Relaxed surfaces of NaBa4Cd3 (P4/mmm)

Miller indices refer to the conventional cell with roughly a = 4.2 Å, c = 18.0 Å. A slab's termination, or an adsorbate's site, needn't be the most stable one. Unless it was free, the lattice is the bulk crystal's, which may come from another functional.

A (001) slab (4 Ba, 3 Cd and 1 Na atoms), relaxed in r2SCAN with the first 3 atoms held:
8
Lattice="4.2606 0 0 0 4.2606 0 0 0 31.1702" pbc="T T F"
Cd 0 0 12.767
Ba 2.13 2.13 14.916
Cd 0 0 17.036
Na 0 0 7.819
Ba 2.13 2.13 10.788
Ba 2.13 2.13 19.169
Cd 0 0 21.342
Ba 2.13 2.13 23.238

A (001) slab (8 Ba, 6 Cd and 2 Na atoms), relaxed in r2SCAN:
16
Lattice="4.2606 0 0 0 8.5213 0 0 0 34.0716" pbc="T T F"
Na 0 0 7.841
Ba 2.13 2.108 10.817
Ba 2.13 6.413 10.817
Cd 0 4.261 12.725
Cd 0 0 12.804
Ba 2.13 2.131 14.918
Ba 2.13 6.39 14.918
Cd 0 0 17.013
Cd 0 4.261 17.059
Ba 2.13 2.129 19.154
Ba 2.13 6.392 19.154
Cd 0 0 21.347
Cd 0 4.261 21.267
Ba 2.13 2.152 23.255
Ba 2.13 6.369 23.255
Na 0 4.261 26.231
